Relaxed structures: ReSi3 on amorphous HfO2

The learned potential PET-MAD made the oxide and the electrode by melting and quenching. DFT then relaxed the atoms toward forces of 0.1 eV/Å.

A periodic stack of oxide and electrode (Hf42O84Re22Si64), relaxed in r2SCAN:
212
Lattice="10.5 0 0 0 10.5 0 0 0 27.0568" pbc="T T T"
Hf 6.319 3.997 0.153
Hf 1.379 1.462 0.292
Hf 2.589 4.463 0.516
O 8.104 5.385 0.486
Hf 0.126 8.655 0.532
Hf 8.095 1.211 0.689
O 10.017 2.1 1.072
O 9.261 10.004 1.236
O 1.453 10.158 1.152
O 6.292 2.258 1.25
O 0.359 4.822 1.253
O 1.689 7.771 1.586
O 7.02 7.427 1.669
O 6.847 10.269 1.743
O 2.17 2.682 1.803
O 4.2 9.69 1.807
O 5.926 4.852 1.989
O 9.733 7.46 1.979
O 2.686 5.471 2.193
O 8.139 3.55 2.469
Hf 8.205 8.827 2.556
Hf 7.727 5.693 2.686
Hf 10.076 3.36 2.774
Hf 0.956 6.274 2.755
Hf 2.477 9.238 2.787
O 4.459 1.673 3.071
Hf 6.032 3.184 3.205
Hf 5.525 0.018 3.254
O 9.673 5.296 3.534
O 1.747 0.465 3.578
Hf 2.748 2.497 3.765
O 9.537 9.49 4.002
O 1.189 3.779 4.088
O 6.803 1.569 4.222
O 9.587 1.992 4.193
O 8.036 7.146 4.214
O 1.584 7.771 4.187
O 6.767 9.27 4.218
O 4.309 3.781 4.296
O 4.042 9.354 4.282
O 7.077 4.673 4.496
Hf 0.122 0.442 4.785
O 5.03 6.617 5.473
Hf 8.875 5.702 5.578
Hf 8.18 8.972 5.619
O 1.854 1.848 5.684
Hf 7.912 2.211 5.843
O 0.467 5.698 5.872
Hf 4.718 8.472 5.938
O 9.252 3.727 6.036
Hf 4.764 4.77 6.017
O 8.748 0.34 6.073
Hf 1.064 7.58 6.151
O 9.528 7.649 6.208
Hf 0.939 3.712 6.334
O 0.824 9.731 6.269
O 6.102 3.128 6.433
O 2.814 4.54 6.406
O 2.977 7.897 6.905
O 6.632 8.63 6.914
Si 2.481 1.5 7.353
Si 4.537 0.238 7.539
Si 0.486 10.166 7.876
Si 5.507 3.097 8.077
Re 2.912 3.609 8.387
Si 8.554 5.862 8.455
Si 6.245 5.267 8.643
Si 6.667 9.21 8.557
Si 3.013 7.83 8.681
Si 8.656 2.114 8.805
Re 0.517 1.673 9.002
Si 0.484 8.132 9.02
Re 6.399 1.106 9.094
Si 3.9 5.685 9.158
Si 0.859 4.306 9.278
Si 3.978 1.726 9.664
Re 4.415 9.501 9.784
Si 1.859 9.995 9.889
Si 8.571 10.356 9.876
Re 8.689 7.866 10.011
Si 6.157 7.685 10.271
Si 7.032 3.254 10.491
Re 9.504 3.775 10.631
Si 3.344 3.759 10.949
Si 0.051 6.187 10.937
Si 7.919 5.65 11.04
Re 5.449 5.469 11.05
Si 6.52 0.175 11.343
Si 3.734 7.6 11.343
Si 10.153 1.203 11.365
Re 2.318 1.175 11.521
Si 0.069 8.716 11.479
Re 5.226 2.22 11.787
Si 0.979 3.211 11.931
Si 4.276 10.303 12.182
Re 8.603 9.945 12.367
Re 1.654 7.222 12.517
Si 8.549 7.468 12.548
Si 8.416 3.544 12.941
Si 5.467 6.974 12.932
Si 1.973 9.636 12.895
Si 2.319 4.932 12.973
Si 5.178 4.298 13.208
Re 10.286 5.022 13.195
Si 7.381 1.527 13.382
Re 7.296 5.676 13.566
Re 4.09 8.572 13.924
Si 2.22 1.926 14.039
Si 4.743 2.08 14.145
Si 6.589 9.649 14.137
Si 9.91 10.239 14.453
Si 0.471 7.284 14.643
Si 3.11 6.503 14.686
Si 0.825 3.712 14.997
Re 3.47 4.082 14.976
Re 8.466 8.144 15.011
Si 9.077 5.725 15.178
Si 6.044 7.161 15.3
Si 2.253 9.896 15.258
Si 6.171 4.343 15.584
Re 6.406 1.297 15.677
Si 4.761 9.957 15.835
Re 0.631 1.329 15.912
Si 8.75 1.666 16.023
Re 3.447 1.419 16.225
Si 7.727 9.918 16.474
Re 2.056 7.742 16.559
Si 2.093 5.316 16.66
Si 10.233 8.337 16.863
Re 4.681 5.926 17.015
Si 8.995 4.954 17.314
Si 8.189 7.256 17.376
Si 10.248 2.95 17.621
Si 3.633 3.635 17.552
Si 4.955 8.417 17.635
Si 1.819 10.26 17.562
Si 9.829 0.042 17.662
Re 7.588 2.967 17.727
Si 5.374 1.998 17.921
Si 6.706 5.266 18.121
Si 4.038 0.09 18.314
Si 7.076 9.047 18.612
Si 1.629 4.046 18.732
Si 1.762 6.572 18.771
Si 8.076 0.967 19.098
Si 4.017 6.814 19.191
O 6.995 5.777 19.717
O 0.59 6.71 20.019
O 4.786 7.157 20.685
O 7.773 0.87 20.82
O 9.329 4.125 20.804
Hf 7.415 4.101 20.931
Hf 6.946 7.52 20.929
Hf 2.055 0.398 21.092
O 5.513 3.004 21.065
O 0.079 10.211 21.083
Hf 0.581 4.849 21.212
O 2.361 2.333 21.256
O 8.76 8.296 21.341
O 4.07 10.409 21.289
Hf 0.316 8.126 21.439
O 2.239 8.724 21.444
Hf 5.721 1.019 21.643
O 2.518 5.116 22.009
O 6.113 9.142 22.033
O 7.096 5.864 22.091
Hf 3.773 3.501 22.161
Hf 4.066 8.402 22.211
Hf 8.817 10.23 22.336
O 0.243 6.467 22.701
O 7.479 3.566 23.013
O 0.553 3.91 23.02
O 1.821 0.521 23.104
O 4.649 1.865 23.157
O 7.02 0.676 23.254
O 9.552 1.283 23.288
O 0.126 8.957 23.373
O 4.575 4.792 23.554
O 2.725 7.309 23.799
O 5.47 7.359 23.76
Hf 6.478 5.202 23.902
O 8.141 8.889 23.913
O 4.041 9.506 23.912
Hf 0.803 2.142 23.977
Hf 1.808 5.346 24.004
O 2.686 3.191 24.142
Hf 6.241 9.478 24.233
Hf 1.877 9.475 24.483
Hf 7.979 2.174 24.57
Hf 9.656 7.489 24.567
O 7.982 6.226 24.881
O 9.765 2.972 25.027
Hf 4.366 2.349 25.152
O 6.189 3.294 25.156
O 0.098 5.668 25.274
Hf 4.148 7.154 25.319
O 0.998 0.605 25.51
O 5.483 0.6 25.464
O 0.735 8.28 25.692
O 8.035 0.617 25.919
O 2.809 5.705 25.893
O 5.684 5.838 26.081
O 5.821 8.547 26.131
O 3.199 8.78 26.188
O 1.28 3.344 26.402
O 8.938 8.043 26.44
O 3.321 1.168 26.58
O 8.081 3.08 26.645
Hf 9.83 4.293 26.55
Hf 7.253 7.07 26.721
O 4.278 3.605 26.896
Hf 4.492 10.063 26.907

A periodic stack of oxide and electrode (Hf42O84Re22Si64), relaxed in r2SCAN:
212
Lattice="10.5 0 0 0 10.5 0 0 0 27.2521" pbc="T T T"
O 9.59 0.228 0.079
Hf 8.423 5.462 0.073
O 3.526 3.648 0.328
O 1.393 6.119 0.283
Hf 6.444 2.76 0.504
O 8.389 3.426 0.571
Hf 5.44 10.216 0.641
Hf 5.737 6.839 0.938
O 1.431 8.596 0.926
O 6.907 8.701 0.925
O 4.19 8.594 0.982
O 3.903 6.036 1.096
O 2.031 0.772 1.374
O 4.857 1.601 1.395
O 9.5 8.192 1.358
Hf 10.339 3.289 1.473
O 9.905 5.282 1.484
Hf 0.104 10.001 1.655
O 7.47 6.135 1.847
O 5.615 4.059 2.047
Hf 0.546 6.921 2.071
Hf 3.591 4.396 2.328
O 10.286 1.505 2.358
O 1.659 3.41 2.445
O 7.208 2.137 2.603
O 5.694 10.077 2.7
Hf 7.825 8.3 2.772
O 8.727 10.105 2.816
O 5.645 7.517 2.981
O 2.366 7.582 3.084
Hf 3.952 8.867 3.152
Hf 7.222 4.263 3.304
Hf 1.979 1.463 3.377
Hf 5.397 1.471 3.514
O 9.176 3.524 3.589
O 1.093 5.601 3.638
O 3.706 2.765 3.745
O 9.433 7.354 3.699
O 0.928 10.04 3.657
O 3.594 0.254 3.841
Hf 8.788 1.354 3.821
O 4.196 5.46 3.991
O 7.348 5.812 4.542
O 6.027 3.381 4.646
O 6.916 0.852 4.822
O 0.717 2.097 4.784
Hf 0.472 4.079 4.846
O 7.216 8.538 4.774
Hf 2.46 6.568 4.952
O 4.012 8.109 5.016
Hf 5.701 6.939 5.051
O 9.273 0.327 5.514
O 2.286 4.528 5.623
Hf 8.905 6.818 5.559
O 0.852 7.626 5.555
Hf 0.464 9.572 5.582
Hf 4.295 3.828 5.694
O 9.766 5.136 5.963
Hf 7.493 10.009 6.179
O 3.906 2.066 6.433
O 4.413 5.906 6.35
O 1.993 10.21 6.521
O 6.949 7.054 6.719
O 9.176 8.609 6.664
O 5.608 10.187 7.064
Hf 3.671 0.359 7.308
Si 3.905 6.378 7.899
Si 1.63 6.132 8.313
Si 5.797 4.071 8.402
Si 6.813 7.215 8.435
Si 9.002 8.329 8.433
Si 10.459 2.295 8.498
Si 5.845 9.943 8.894
Si 8.057 0.192 9.03
Si 1.749 3.789 8.991
Si 10.093 4.939 9.138
Si 2.376 8.794 9.419
Si 7.709 5.252 9.468
Re 4.658 7.967 9.458
Re 0.378 7.598 9.713
Re 3.833 4.838 9.827
Si 4.493 2.461 9.87
Si 10.168 9.897 10.042
Re 3.785 0.172 10.09
Si 1.41 1.104 10.122
Si 8.354 2.202 10.541
Re 6.394 3.653 10.83
Si 2.628 6.775 10.768
Re 0.188 3.232 10.925
Si 5.582 6.447 11.004
Si 10.129 5.733 11.35
Si 9.246 8.086 11.404
Si 5.941 1.151 11.478
Si 2.55 3.423 11.486
Re 8.219 10.352 11.58
Si 5.061 9.05 11.818
Re 7.768 6.151 11.877
Si 10.283 1.044 12.048
Si 1.959 9.832 11.984
Si 4.525 4.769 12.296
Si 8.437 3.863 12.43
Re 1.12 7.465 12.661
Si 7.195 8.444 12.832
Re 3.801 0.493 13.007
Si 1.218 4.837 13.074
Si 5.57 2.748 13.313
Re 5.272 6.972 13.445
Si 8.32 1.133 13.601
Si 9.297 7.147 13.618
Re 10.488 2.763 13.764
Re 3.141 3.417 13.818
Si 3.412 8.627 13.762
Si 1.63 0.922 14.041
Si 7.26 5.494 14.169
Si 0.692 9.238 14.503
Re 8.627 9.384 14.648
Re 7.664 3.115 14.763
Si 4.73 5.094 14.889
Si 0.824 6.74 15.048
Si 3.752 1.49 15.253
Si 9.927 4.39 15.285
Si 6.763 7.802 15.349
Si 9.472 1.37 15.691
Re 8.8 6.434 15.835
Si 6.068 1.603 15.874
Si 2.668 4.563 16.005
Si 4.129 7.494 15.997
Re 1.603 2.337 16.134
Si 7.011 10.076 16.343
Si 9.838 8.531 16.529
Re 1.721 8.289 16.75
Si 6.42 3.77 16.875
Re 0.629 5.372 17.093
Si 1.611 0.174 17.16
Re 4.707 5.354 17.329
Re 7.97 2.107 17.616
Si 7.069 6.151 17.644
Re 5.821 8.276 17.66
Si 3.638 3.06 17.786
Si 8.872 4.511 17.806
Si 2.609 6.278 18.029
Si 3.63 9.239 17.972
Si 10.398 1.597 18.118
Si 1.319 3.428 18.398
Si 7.752 10.383 18.616
Si 0.168 7.158 18.726
Si 8.378 8.115 18.693
Si 3.915 0.984 18.976
Si 4.63 6.859 19.413
Si 5.653 9.909 19.429
Si 2.288 8.115 19.538
Si 6.935 2.46 19.811
O 10.343 6.31 20.245
O 8 7.71 20.39
O 3.239 1.155 20.546
Hf 8.326 5.669 20.476
O 7.081 3.989 20.625
Hf 1.278 1.989 20.84
O 5.549 9.648 21.131
O 1.602 3.851 21.416
O 9.971 1.657 21.45
Hf 5.084 1.146 21.703
Hf 0.871 5.751 21.886
O 6.859 6.17 21.929
Hf 6.887 8.315 21.986
O 9.447 4.998 22.123
O 8.537 9.649 22.191
O 4.715 3.139 22.378
O 2.84 5.76 22.58
Hf 6.378 4.351 22.665
O 2.741 8.938 22.684
O 2.145 1.762 22.808
Hf 8.677 1.129 22.856
O 6.617 0.81 23.015
O 7.825 3.028 23.058
Hf 2.837 3.653 23.122
O 0.54 7.254 23.14
O 5.303 7.844 23.401
Hf 9.762 8.645 23.565
O 0.269 10.421 23.619
O 4.344 0.627 23.72
Hf 3.361 7.39 23.68
O 7.905 7.861 23.762
O 0.908 4.537 23.901
Hf 2.485 10.447 23.909
Hf 9.297 4.196 23.974
O 5.076 5.213 24.132
O 9.803 2.302 24.426
O 7.555 5.162 24.352
Hf 6.492 6.855 24.788
O 8.235 0.312 24.902
Hf 5.982 0.767 25.001
O 2.957 3.424 25.162
O 2.742 8.637 25.259
Hf 10.271 0.704 25.497
O 2.827 6.009 25.479
O 9.87 8.925 25.534
O 1.752 0.78 25.689
O 6.232 9.36 25.742
O 5.698 2.765 25.818
Hf 1.309 4.701 25.944
O 9.799 5.028 25.859
Hf 4.516 4.689 26.002
O 4.983 6.916 26.223
O 4.276 0.511 26.391
O 7.777 7.159 26.404
Hf 8.135 9.299 26.535
O 0.874 2.974 27.029
O 6.345 4.944 27.037
Hf 2.797 7.58 27.011
O 6.964 0.842 27.146
Hf 2.865 1.754 27.101

A periodic stack of oxide and electrode (Hf42O84Re22Si64), relaxed in r2SCAN:
212
Lattice="10.5 0 0 0 10.5 0 0 0 27.0937" pbc="T T T"
Hf 0.987 0.01 0.035
O 2.746 1.161 0.036
O 3.016 3.962 0.062
O 9.456 7.576 0.243
O 4.559 9.244 0.247
O 7.244 8.907 0.304
O 9.472 0.424 0.366
Hf 4.527 5.349 0.546
Hf 7.864 3.509 0.671
O 8.086 5.462 0.653
O 3.115 6.869 0.678
O 5.448 1.355 1.158
Hf 0.883 7.178 1.186
O 9.814 2.899 1.295
Hf 3.579 2.477 1.432
O 5.654 6.837 1.469
Hf 7.674 7.331 1.525
O 1.712 2.992 2.029
O 0.877 0.233 2.081
Hf 4.27 8.316 2.165
O 2.241 8.547 2.247
Hf 9.558 1.128 2.311
O 4.368 4.349 2.312
O 7.496 2.857 2.534
O 0.712 5.672 2.655
O 10.161 8.077 2.68
O 7.827 0.235 2.842
Hf 6.057 1.38 3.108
O 4.923 9.979 3.07
O 7.104 8.138 3.264
O 4.117 2.097 3.37
O 8.028 5.76 3.497
Hf 1.252 9.421 3.749
Hf 1.003 3.84 3.755
O 9.744 2.528 3.865
O 3.935 7.837 4.127
Hf 10.073 6.658 4.168
O 9.991 10.455 4.286
Hf 4.363 4.025 4.369
Hf 8.206 3.844 4.463
O 6.215 3.12 4.624
O 2.523 4.902 4.647
Hf 7.95 9.592 4.632
O 6.349 0.475 4.935
O 10.082 4.78 4.886
O 1.269 7.609 4.866
O 2.565 10.323 4.947
Hf 6.834 6.754 4.961
O 1.342 2.428 5.23
O 5.011 5.777 5.16
O 8.773 7.786 5.174
Hf 4.642 9.57 5.168
O 6.36 8.563 5.649
Hf 2.954 6.699 5.658
Hf 9.935 1.468 5.763
O 8.289 2.579 6.032
O 4.045 2.94 6.068
O 7.652 5.215 6.099
O 8.585 0.017 6.419
Hf 2.69 1.445 6.42
Hf 5.957 1.972 6.431
O 4.499 0.512 6.6
O 3.85 8.289 6.651
O 0.767 0.704 7.057
Si 8.105 5.517 7.767
Si 8.704 7.849 7.89
Si 7.763 0.43 7.979
Si 0.504 8.231 8.122
Si 3.948 7.717 8.274
Si 10.403 5.082 8.398
Si 0.58 0.129 8.703
Re 1.926 6.372 8.717
Si 6.28 7.149 8.683
Si 5.825 3.18 8.781
Si 2.559 1.45 9.181
Si 2.434 3.912 9.244
Re 7.524 9.095 9.588
Si 10.167 3.058 9.728
Si 5.048 9.455 9.796
Re 6.868 5.038 9.87
Re 9.169 0.978 10.081
Si 4.771 1.389 10.094
Re 9.641 6.998 10.052
Si 1.31 7.994 10.518
Si 7.572 2.725 10.556
Si 3.128 6.46 10.775
Re 0.822 4.766 10.882
Si 7.049 7.261 11.019
Si 9.355 9.259 11.117
Si 6.865 0.259 11.209
Si 8.924 4.917 11.18
Si 5.054 3.852 11.297
Re 2.884 2.49 11.403
Si 0.518 1.383 11.658
Si 4.727 8.961 12.149
Re 5.057 6.289 12.195
Si 2.947 4.748 12.424
Si 10.339 7.037 12.373
Re 7.157 4.096 12.6
Si 8.334 1.623 12.711
Re 2.305 8.141 12.731
Si 2.297 0.111 12.902
Si 1.098 3.142 13.146
Si 4.23 1.605 13.332
Si 7.46 6.417 13.256
Si 10.412 9.316 13.28
Re 6.218 0.107 13.532
Re 0.944 5.461 13.736
Si 9.094 4.71 14.144
Si 5.292 4.907 14.216
Re 10.498 1.153 14.271
Si 6.415 2.56 14.329
Si 4.277 7.446 14.345
Si 7.248 8.739 14.603
Re 9.215 7.185 14.783
Si 1.287 7.628 14.784
Si 2.413 1.435 14.981
Si 8.087 0.507 15.114
Si 2.717 4.829 15.177
Re 4.259 3.081 15.587
Si 5.3 0.848 15.721
Si 9.249 2.658 15.692
Si 10.172 9.67 15.718
Re 5.227 8.894 16.119
Si 0.422 5.555 16.162
Si 7.039 6.708 16.15
Si 2.83 8.948 16.422
Re 4.627 5.951 16.464
Re 8.649 4.773 16.679
Re 7.169 2.16 16.758
Si 0.715 1.506 16.941
Re 8.255 8.854 16.925
Re 0.712 7.941 17.076
Re 3.103 0.678 17.18
Si 6.258 4.367 17.207
Si 2.459 6.354 17.427
Si 6.619 10.415 17.581
Si 3.394 4.017 17.696
Si 9.025 0.632 17.803
Si 0.172 3.743 17.823
Si 9.204 6.813 17.893
Si 5.215 7.532 18.218
Si 1.436 9.951 18.321
Si 4.553 9.768 18.556
Si 6.342 1.846 19.028
Si 3.928 2.031 18.956
Si 7.744 5.239 19.083
Si 7.388 7.834 19.179
Si 8.503 1.428 19.944
Si 9.315 3.722 19.979
O 1.273 10.159 19.999
O 1.319 6.291 20.296
Hf 2.123 4.569 20.426
O 3.974 5.178 20.443
O 3.584 1.92 20.645
Hf 1.054 8.193 20.92
Hf 5.693 5.732 21.098
O 8.63 0.384 21.22
O 1.11 2.69 21.201
O 9.447 8.044 21.185
O 6.224 3.736 21.535
Hf 7.714 9.16 21.542
O 9.525 4.194 21.621
Hf 1.936 0.908 21.668
Hf 5.412 1.796 21.734
O 2.986 8.669 21.666
O 5.98 10.347 21.776
O 5.806 7.727 22.054
O 2.075 4.696 22.514
O 7.439 5.871 22.487
O 0.887 9.841 22.549
O 0.776 7.258 22.696
Hf 4.52 9.206 22.675
O 3.805 0.759 22.864
Hf 7.8 3.812 22.941
Hf 9.317 6.808 22.862
O 4.707 5.595 23.052
Hf 0.474 3.479 23.151
O 8.041 8.347 23.437
O 1.548 1.77 23.505
O 6.523 2.178 23.452
O 9.237 2.381 23.711
O 9.493 5.021 23.925
Hf 6.119 6.667 24.069
Hf 3.038 5.163 24.208
Hf 1.05 8.678 24.176
O 5.016 8.421 24.516
O 3.925 3.235 24.588
O 6.837 4.531 24.568
O 2.393 7.08 24.632
O 9.99 7.391 24.804
Hf 2.945 1.371 24.926
O 1.385 4.105 24.948
O 2.671 9.813 24.91
Hf 5.799 2.923 25.22
O 10.213 9.969 25.239
O 7.593 10.403 25.292
O 4.93 1.005 25.475
Hf 9.128 1.379 25.455
O 7.563 6.875 25.519
O 4.592 6.134 25.663
Hf 8.546 8.697 25.702
Hf 9.275 5.708 25.945
O 0.691 1.746 25.987
Hf 3.522 8.042 26.015
O 9.299 3.648 26.168
O 7.354 1.987 26.431
Hf 6.086 0.059 26.806
O 1.486 8.58 26.753
O 0.52 5.552 27.034
Hf 0.902 3.566 27.063
O 5.846 3.905 27.073

A periodic stack of oxide and electrode (Hf42O84Re22Si64), relaxed in r2SCAN:
212
Lattice="10.5 0 0 0 10.5 0 0 0 27.1562" pbc="T T T"
Hf 3.405 9.194 0.031
Hf 6.211 1.801 0.249
Hf 8.351 4.575 0.301
Hf 5.779 6.739 0.344
Hf 8.706 9.113 0.266
O 2.132 0.344 0.69
O 4.718 0.143 0.824
O 1.596 5.399 0.917
O 7.295 0.234 1.012
O 2.03 7.981 0.966
O 9.881 7.6 1.086
O 7.826 2.689 1.25
O 7.065 8.237 1.182
O 4.234 5.512 1.289
O 2.763 3.151 1.536
O 0.105 2.254 1.577
O 6.888 5.31 1.609
O 4.503 8.076 1.612
O 5.093 2.366 1.826
O 9.54 9.937 1.923
O 9.502 4.747 1.98
Hf 3.254 1.186 2.18
Hf 2.941 6.818 2.315
Hf 5.967 9.633 2.302
Hf 8.772 1.278 2.364
Hf 0.875 4.08 2.395
Hf 4.553 4.024 2.789
Hf 10.217 8.186 3.018
O 1.048 6.605 3.142
O 2.778 4.853 3.295
O 4.163 10.231 3.316
O 7.168 0.547 3.436
O 1.229 9.347 3.485
Hf 7.702 5.399 3.55
O 2.051 1.563 3.817
O 5.608 5.306 3.894
O 9 6.818 3.925
O 9.728 1.389 4.226
O 6.187 8.777 4.177
O 8.213 3.695 4.289
O 3.425 7.277 4.289
O 4.478 2.729 4.405
O 0.779 4.107 4.573
O 9.27 9.236 4.74
Hf 1.818 5.929 4.959
Hf 0.756 10.489 4.972
Hf 4.131 9.175 5.104
Hf 7.389 10.137 5.228
Hf 2.577 2.898 5.305
O 7.19 6.273 5.556
Hf 9.227 2.761 5.678
O 0.466 7.326 5.669
O 3.377 4.813 5.758
Hf 5.181 5.867 5.822
O 2.532 10.025 5.765
O 5.447 0.08 5.92
O 7.632 1.587 6.042
Hf 8.91 7.335 6.012
O 0.789 1.956 6.243
Hf 5.449 2.064 6.245
O 5.941 4.134 6.713
O 4.548 7.647 6.664
O 3.581 2.185 6.796
O 7.642 8.764 6.813
Si 1.281 6.925 7.257
Si 9.059 4.859 7.781
Si 0.673 1.653 7.924
Si 0.053 9.525 7.862
Si 6.61 4.285 8.275
Si 4.043 7.499 8.359
Si 8.014 8.652 8.482
Si 2.333 0.164 8.671
Re 9.947 7.044 8.821
Si 0.968 4.851 9.016
Si 3.478 5.096 8.962
Si 5.959 1.679 9.062
Re 1.805 8.344 9.162
Si 9.289 0.522 9.305
Re 9.852 3.02 9.348
Si 7.637 6.411 9.437
Si 4.484 10.096 9.52
Re 5.853 8.014 9.978
Re 7.086 10.276 9.982
Re 5.189 3.786 10.194
Si 7.594 3.42 10.508
Si 0.861 1.601 10.687
Si 9.535 5.188 10.734
Si 1.728 6.452 10.655
Si 4.035 1.883 10.909
Si 0.218 9.541 10.88
Re 2.542 0.038 11.144
Si 4.559 6.003 11.126
Si 3.542 8.221 11.061
Re 6.958 5.657 11.698
Si 7.846 8.059 11.687
Si 9.516 2.535 11.832
Si 8.476 0.311 12.007
Re 6.337 1.679 12.028
Si 5.987 9.649 12.212
Si 5.083 3.845 12.641
Re 2.651 6.57 12.871
Si 1.624 8.947 12.888
Si 0.163 6.785 13.02
Si 4.134 0.84 13.115
Si 7.445 3.534 13.111
Si 1.695 4.261 13.058
Re 9.63 8.969 13.135
Re 9.674 4.586 13.168
Re 3.997 8.986 13.454
Si 5.018 6.378 13.579
Re 6.803 7.995 13.893
Si 7.744 5.755 14.126
Si 6.98 1.49 14.406
Si 2.732 2.243 14.429
Re 3.693 4.478 14.623
Si 0.434 10.127 14.806
Si 8.114 9.841 14.914
Si 5.544 10.166 15.043
Si 10.442 3.363 15.148
Re 1.152 5.689 15.098
Si 10.275 7.771 15.337
Si 2.544 7.91 15.34
Re 8.004 3.467 15.5
Si 5.538 3.484 15.92
Si 4.938 8.068 15.924
Re 6.136 5.933 15.994
Si 7.974 7.592 16.017
Si 9.027 1.335 16.237
Re 1.077 1.455 16.172
Si 9.377 5.417 16.227
Si 2.097 3.732 16.373
Si 3.752 6.019 16.492
Si 2.942 0.124 16.918
Re 1.028 9.034 17.07
Si 1.072 6.566 17.446
Re 8.487 9.618 17.403
Re 5.175 10.06 17.435
Si 4.922 2.075 17.736
Si 7.596 3.1 17.997
Si 6.588 8.029 18.005
Si 0.014 0.323 18.34
Si 6.502 5.284 18.296
Si 7.073 0.774 18.389
Si 1.093 2.535 18.438
Si 9.197 5.837 18.537
Si 3.235 8.729 18.51
Si 3.041 6.151 18.691
Si 9.943 8.082 18.699
Si 3.186 3.576 18.879
Si 9.592 3.64 19.224
O 3.079 9.125 20.224
O 0.107 8.044 20.275
Hf 6.777 6.85 20.441
O 3.447 3.615 20.66
O 9.44 3.424 20.909
Hf 1.171 9.796 20.932
O 4.551 0.977 21.01
O 1.036 1.432 21.181
O 4.891 7.07 21.212
O 6.751 8.782 21.172
O 8.493 6.077 21.332
O 7.777 1.19 21.393
O 6.54 3.862 21.4
Hf 3.629 5.514 21.542
Hf 4.733 9.351 21.551
O 9.777 10.1 21.587
Hf 2.853 2.026 21.833
O 1.771 5.865 21.879
Hf 9.658 1.612 21.956
Hf 6.051 1.963 21.978
Hf 0.029 6.862 21.963
O 2.624 0.045 22.421
Hf 8.159 4.391 22.401
O 1.196 8.438 22.627
Hf 8.053 9.556 22.595
O 6.07 10.452 22.944
O 9.121 7.914 23.029
O 4.392 4.877 23.233
O 4.313 2.144 23.338
O 4.181 8.726 23.416
O 1.84 2.922 23.515
O 9.449 3.048 23.492
O 9.986 5.573 23.562
O 8.887 0.557 23.707
O 6.906 2.774 23.708
O 7.215 5.425 23.932
Hf 2.262 9.351 24.076
O 7.294 8.553 24.516
Hf 5.636 4.265 24.631
Hf 0.464 4.113 24.743
Hf 8.569 6.839 24.743
Hf 5.621 9.601 24.778
Hf 3.047 1.848 24.897
Hf 8.293 1.875 25.031
O 1.38 0.545 25.053
O 3.77 10.443 25.374
O 1.876 5.438 25.543
O 6.587 0.737 25.638
O 2.09 8.245 25.719
O 9.747 8.118 25.846
O 4.404 2.909 26.033
O 9.809 2.9 26.005
O 4.828 5.454 26.073
O 9.818 5.452 26.124
O 1.804 2.938 26.168
O 7.077 3.391 26.19
O 5.038 8.287 26.266
O 9.331 0.436 26.527
O 7.47 6.311 26.47
Hf 0.763 6.964 26.756
Hf 0.554 1.37 26.895
Hf 3.11 4.474 26.884
